Relaxed structures: P63/mcm Y5Si3(0001) on Fm-3m Li2Se(111)

1 cell of Y5Si3(0001) on 4 of Li2Se(111), with [2-1-10] along [10-1]; the film is strained by −0.2% and −0.2% in the plane and +0.1% along its normal. The learned potential PET-MAD placed the film on the substrate, for up to three pairs of terminations. DFT then relaxed up to 6 Å on each side of the interface, with the rest of the substrate held and the rest of the film rigid, and the same atoms of each slab alone.

The interface (48 Li, 24 Se, 12 Si and 20 Y atoms), relaxed in r2SCAN+rVV10:
104
Lattice="8.4201 0 0 -4.2101 7.292 0 0 0 46.08" pbc="T T F"
Li 0.002 0.001 6.823
Li 4.212 0.001 6.823
Li -2.103 3.648 6.823
Li 2.107 3.648 6.823
Se 2.106 1.215 7.497
Se 6.316 1.215 7.497
Se 0.001 4.861 7.497
Se 4.211 4.861 7.497
Li 0.004 2.435 8.393
Li 4.214 2.435 8.393
Li -2.101 6.081 8.393
Li 2.109 6.081 8.393
Li 2.104 1.214 10.085
Li 6.314 1.214 10.085
Li -0.001 4.86 10.085
Li 4.209 4.86 10.085
Se -0.003 2.43 10.957
Se 4.207 2.43 10.957
Se -2.108 6.076 10.957
Se 2.102 6.076 10.957
Li 0 0 11.798
Li 4.21 0 11.798
Li -2.105 3.646 11.798
Li 2.105 3.646 11.798
Li 0 2.431 13.517
Li 4.21 2.431 13.517
Li -2.105 6.077 13.517
Li 2.105 6.077 13.517
Se 0 0 14.376
Se 4.21 0 14.376
Se -2.105 3.646 14.376
Se 2.105 3.646 14.376
Li 2.105 1.215 15.236
Li 6.315 1.215 15.236
Li 0 4.861 15.236
Li 4.21 4.861 15.236
Li 0 0 16.954
Li 4.21 0 16.954
Li -2.105 3.646 16.954
Li 2.105 3.646 16.954
Se 2.105 1.215 17.814
Se 6.315 1.215 17.814
Se 0 4.861 17.814
Se 4.21 4.861 17.814
Li 0 2.431 18.673
Li 4.21 2.431 18.673
Li -2.105 6.077 18.673
Li 2.105 6.077 18.673
Li 2.105 1.215 20.392
Li 6.315 1.215 20.392
Li 0 4.861 20.392
Li 4.21 4.861 20.392
Se 2.103 6.079 21.227
Se 0.013 2.422 21.261
Se 4.196 2.42 21.258
Se -2.109 6.092 21.262
Li 8.411 0.002 22.149
Li 6.313 3.644 22.059
Li 2.107 3.651 22.143
Li -0.003 7.284 22.146
Li 2.101 6.077 23.684
Li 4.26 2.372 23.81
Li 0.015 2.502 23.819
Li -2.185 6.05 23.817
Se 6.311 3.639 24.559
Se 4.289 0.002 24.827
Se 2.054 3.718 24.8
Se 4.166 7.208 24.83
Li 2.098 1.224 25.665
Li 6.987 1.789 26.013
Li 4.359 3.95 25.99
Li -0.874 5.167 26.009
Y 2.089 6.057 26.712
Si 3.677 4.116 28.442
Si 7.163 1.098 28.485
Y 4.148 1.203 28.491
Y 1.032 2.967 28.503
Si -0.373 5.63 28.478
Y -3.146 6.674 28.457
Y 6.284 3.618 29.815
Y 2.098 6.032 30.005
Si 5.396 1.194 31.536
Si 0.41 4.037 31.539
Y 0.022 1.177 31.571
Y 3.119 2.982 31.592
Si 4.67 5.61 31.554
Y -1.09 6.685 31.568
Y 6.294 3.613 33.143
Y 2.084 6.043 33.142
Y 4.149 1.184 34.698
Y 1.05 2.967 34.698
Y -3.156 6.686 34.696
Si 7.211 1.148 34.751
Si 3.704 4.051 34.75
Si -0.447 5.639 34.752
Y 6.295 3.612 36.216
Y 2.084 6.041 36.459
Y -0.024 1.118 37.721
Y 3.082 3.039 37.718
Y -1.013 6.679 37.718
Si 5.388 1.315 37.858
Si 0.314 3.972 37.861
Si 4.76 5.542 37.864
Y 6.293 3.612 39.325

The strained slab of P63/mcm Y5Si3(0001) alone (12 Si and 20 Y atoms), relaxed in r2SCAN+rVV10:
32
Lattice="8.4201 0 0 -4.2101 7.292 0 0 0 25.6" pbc="T T F"
Y 2.069 6.053 6.562
Si 7.203 1.063 8.033
Si 3.607 4.098 8.001
Si -0.377 5.696 8.032
Y 4.219 1.253 8.221
Y 0.951 3.003 8.219
Y -3.154 6.597 8.232
Y 6.289 3.618 9.487
Y 2.08 6.042 9.703
Y 0.007 1.184 11.245
Si 5.393 1.205 11.182
Y 3.115 2.986 11.244
Si 0.396 4.043 11.189
Si 4.666 5.611 11.195
Y -1.087 6.687 11.239
Y 6.29 3.615 12.804
Y 2.08 6.045 12.803
Si 7.207 1.15 14.412
Y 4.145 1.186 14.359
Y 1.047 2.969 14.359
Si 3.7 4.053 14.411
Si -0.45 5.64 14.414
Y -3.159 6.687 14.357
Y 6.291 3.614 15.877
Y 2.08 6.042 16.12
Y -0.028 1.119 17.382
Y 3.078 3.04 17.379
Y -1.017 6.681 17.379
Si 5.385 1.316 17.519
Si 0.31 3.973 17.522
Si 4.756 5.543 17.525
Y 6.29 3.614 18.986

The interface (48 Li, 24 Se, 12 Si and 20 Y atoms), relaxed in r2SCAN+rVV10:
104
Lattice="8.4201 0 0 -4.2101 7.292 0 0 0 44.8" pbc="T T F"
Li 0.002 0.001 6.728
Li 4.212 0.001 6.728
Li -2.103 3.648 6.728
Li 2.107 3.648 6.728
Se 2.106 1.215 7.402
Se 6.316 1.215 7.402
Se 0.001 4.861 7.402
Se 4.211 4.861 7.402
Li 0.004 2.435 8.298
Li 4.214 2.435 8.298
Li -2.101 6.081 8.298
Li 2.109 6.081 8.298
Li 2.104 1.214 9.99
Li 6.314 1.214 9.99
Li -0.001 4.86 9.99
Li 4.209 4.86 9.99
Se -0.003 2.43 10.861
Se 4.207 2.43 10.861
Se -2.108 6.076 10.861
Se 2.102 6.076 10.861
Li 0 0 11.703
Li 4.21 0 11.703
Li -2.105 3.646 11.703
Li 2.105 3.646 11.703
Li 0 2.431 13.422
Li 4.21 2.431 13.422
Li -2.105 6.077 13.422
Li 2.105 6.077 13.422
Se 0 0 14.281
Se 4.21 0 14.281
Se -2.105 3.646 14.281
Se 2.105 3.646 14.281
Li 2.105 1.215 15.14
Li 6.315 1.215 15.14
Li 0 4.861 15.14
Li 4.21 4.861 15.14
Li 0 0 16.859
Li 4.21 0 16.859
Li -2.105 3.646 16.859
Li 2.105 3.646 16.859
Se 2.105 1.215 17.719
Se 6.315 1.215 17.719
Se 0 4.861 17.719
Se 4.21 4.861 17.719
Li 0 2.431 18.578
Li 4.21 2.431 18.578
Li -2.105 6.077 18.578
Li 2.105 6.077 18.578
Li 2.105 1.215 20.297
Li 6.315 1.215 20.297
Li 0 4.861 20.297
Li 4.21 4.861 20.297
Se 2.097 6.083 21.113
Se -0.003 2.428 21.154
Se 4.183 2.432 21.169
Se -2.101 6.089 21.159
Li 6.296 3.646 21.944
Li 4.229 0.005 22.03
Li 2.078 3.685 22.036
Li 4.186 7.278 22.012
Li 2.052 6.113 23.629
Li 0.053 2.392 23.732
Li -2.099 6.208 23.733
Li 4.069 2.36 23.774
Se 6.252 3.645 24.46
Se 2.001 3.744 24.647
Se 4.157 7.252 24.6
Se 4.274 0.008 24.676
Li 4.153 4.85 25.084
Li -0.188 4.889 25.306
Li 6.414 1.279 25.378
Li 2.014 1.142 25.968
Y 1.974 6.011 27.062
Y 6.048 3.698 27.301
Si 6.9 1.223 28.506
Si -0.588 5.559 28.529
Si 3.588 4.148 28.738
Y 3.937 1.21 28.944
Y 0.893 2.989 28.903
Y -3.361 6.741 28.946
Y 6.184 3.638 30.349
Y 1.835 6.127 30.292
Si 5.205 1.229 31.948
Si 4.447 5.666 31.912
Y -0.154 1.224 32.047
Y 2.93 3.039 31.994
Si 0.244 4.106 31.959
Y -1.295 6.755 32.054
Y 6.101 3.667 33.566
Y 1.891 6.097 33.565
Y 3.976 1.236 35.133
Y 0.85 3.041 35.132
Y -3.361 6.724 35.133
Si 7.018 1.236 35.153
Si 3.541 4.088 35.157
Si -0.668 5.676 35.154
Y 6.103 3.665 36.835
Y 1.891 6.096 36.836
Si 5.045 1.234 38.087
Si 0.314 3.966 38.086
Si 4.524 5.793 38.082
Y -0.372 1.234 38.173
Y 3.022 3.197 38.172
Y -1.188 6.57 38.175

The strained slab of P63/mcm Y5Si3(0001) alone (12 Si and 20 Y atoms), relaxed in r2SCAN+rVV10:
32
Lattice="8.4201 0 0 -4.2101 7.292 0 0 0 24" pbc="T T F"
Y 6.059 3.686 6.474
Y 1.802 6.141 6.475
Si 6.9 1.28 7.913
Si 3.502 4.172 7.902
Si -0.704 5.67 7.916
Y 3.956 1.281 8.267
Y 0.77 3.121 8.267
Y -3.45 6.717 8.295
Y 6.044 3.717 9.631
Y 1.837 6.15 9.631
Si 5.138 1.279 11.225
Si 0.176 4.144 11.225
Si 4.396 5.723 11.24
Y -0.24 1.282 11.327
Y 2.871 3.08 11.314
Y -1.342 6.78 11.326
Y 6.038 3.708 12.86
Y 1.828 6.139 12.859
Y 3.913 1.278 14.427
Si 6.955 1.278 14.447
Y 0.787 3.083 14.426
Si -0.731 5.718 14.448
Y -3.424 6.766 14.427
Si 3.477 4.13 14.451
Y 6.04 3.707 16.129
Y 1.827 6.138 16.13
Si 4.981 1.276 17.381
Si 0.251 4.008 17.38
Si 4.461 5.835 17.376
Y -0.435 1.276 17.466
Y 2.959 3.239 17.466
Y -1.251 6.612 17.469

The interface (48 Li, 24 Se, 12 Si and 20 Y atoms), relaxed in r2SCAN+rVV10:
104
Lattice="8.4201 0 0 -4.2101 7.292 0 0 0 46.08" pbc="T T F"
Li 0.002 0.001 6.988
Li 4.212 0.001 6.988
Li -2.103 3.648 6.988
Li 2.107 3.648 6.988
Se 2.106 1.215 7.662
Se 6.316 1.215 7.662
Se 0.001 4.861 7.662
Se 4.211 4.861 7.662
Li 0.004 2.435 8.558
Li 4.214 2.435 8.558
Li -2.101 6.081 8.558
Li 2.109 6.081 8.558
Li 2.104 1.214 10.25
Li 6.314 1.214 10.25
Li -0.001 4.86 10.25
Li 4.209 4.86 10.25
Se -0.003 2.43 11.122
Se 4.207 2.43 11.122
Se -2.108 6.076 11.122
Se 2.102 6.076 11.122
Li 0 0 11.963
Li 4.21 0 11.963
Li -2.105 3.646 11.963
Li 2.105 3.646 11.963
Li 0 2.431 13.682
Li 4.21 2.431 13.682
Li -2.105 6.077 13.682
Li 2.105 6.077 13.682
Se 0 0 14.541
Se 4.21 0 14.541
Se -2.105 3.646 14.541
Se 2.105 3.646 14.541
Li 2.105 1.215 15.401
Li 6.315 1.215 15.401
Li 0 4.861 15.401
Li 4.21 4.861 15.401
Li 0 0 17.119
Li 4.21 0 17.119
Li -2.105 3.646 17.119
Li 2.105 3.646 17.119
Se 2.105 1.215 17.979
Se 6.315 1.215 17.979
Se 0 4.861 17.979
Se 4.21 4.861 17.979
Li 0 2.431 18.838
Li 4.21 2.431 18.838
Li -2.105 6.077 18.838
Li 2.105 6.077 18.838
Li 2.105 1.215 20.557
Li 6.315 1.215 20.557
Li 0 4.861 20.557
Li 4.21 4.861 20.557
Se -0.026 2.45 21.396
Se 4.206 2.399 21.396
Se 2.134 6.088 21.395
Se -2.106 6.076 21.458
Li 2.103 3.646 22.245
Li 0.028 0.045 22.319
Li 6.261 3.65 22.318
Li 0.023 7.242 22.319
Li 0.086 2.497 23.932
Li 4.109 2.473 23.931
Li 2.122 5.965 23.931
Li -2.105 6.075 24.123
Se 2.103 3.643 24.777
Se 0.115 0.215 24.934
Se 6.071 3.637 24.935
Se 0.13 7.075 24.93
Li 6.31 1.213 25.225
Li 2.508 1.297 25.812
Li -0.129 4.468 25.826
Li 3.939 5.157 25.813
Y 0.104 1.17 27.953
Y 5.275 3.15 27.96
Y 0.973 6.62 27.952
Si 3.105 1.235 28.331
Si 3.707 5.703 28.334
Si -0.458 3.999 28.364
Y 2.132 3.638 29.504
Y -2.106 6.087 29.513
Si 1.241 1.22 31.213
Y 4.263 1.216 31.173
Y -1.052 3.006 31.195
Si 4.674 4.106 31.214
Si 0.447 5.621 31.18
Y 3.145 6.714 31.175
Y 2.119 3.649 32.793
Y -2.091 6.079 32.791
Y -0.037 1.216 34.383
Si 3.023 1.218 34.399
Y 5.298 2.999 34.378
Si -0.435 4.081 34.405
Si 3.777 5.646 34.401
Y 1.092 6.729 34.379
Y 2.114 3.646 35.979
Y -2.084 6.08 35.983
Y 4.279 1.222 37.506
Y -1.068 2.997 37.5
Y 3.138 6.729 37.504
Si 1.288 1.217 37.632
Si 4.64 4.145 37.62
Si 0.43 5.581 37.625
Y 2.121 3.654 39.145
Y -2.091 6.073 39.145

The strained slab of P63/mcm Y5Si3(0001) alone (12 Si and 20 Y atoms), relaxed in r2SCAN+rVV10:
32
Lattice="8.4201 0 0 -4.2101 7.292 0 0 0 24" pbc="T T F"
Y 0.151 1.212 6.487
Y 5.217 3.148 6.488
Y 1.002 6.558 6.485
Si 3.156 1.206 6.563
Si -0.496 3.963 6.604
Si 3.71 5.747 6.563
Y 2.136 3.634 7.808
Y -2.098 6.078 7.808
Y 4.268 1.205 9.521
Y -1.051 3.002 9.542
Si 4.676 4.094 9.55
Si 0.458 5.616 9.529
Y 3.153 6.71 9.521
Si 1.241 1.216 9.55
Y 2.125 3.643 11.13
Y -2.085 6.073 11.128
Y -0.032 1.209 12.72
Si 3.028 1.211 12.736
Y 5.304 2.993 12.715
Si -0.429 4.074 12.742
Si 3.782 5.639 12.738
Y 1.097 6.722 12.716
Y 2.12 3.639 14.316
Y -2.078 6.073 14.32
Y 4.284 1.216 15.843
Y -1.063 2.99 15.837
Y 3.144 6.722 15.841
Si 1.294 1.21 15.969
Si 4.645 4.138 15.957
Si 0.435 5.574 15.962
Y 2.126 3.647 17.482
Y -2.085 6.066 17.482
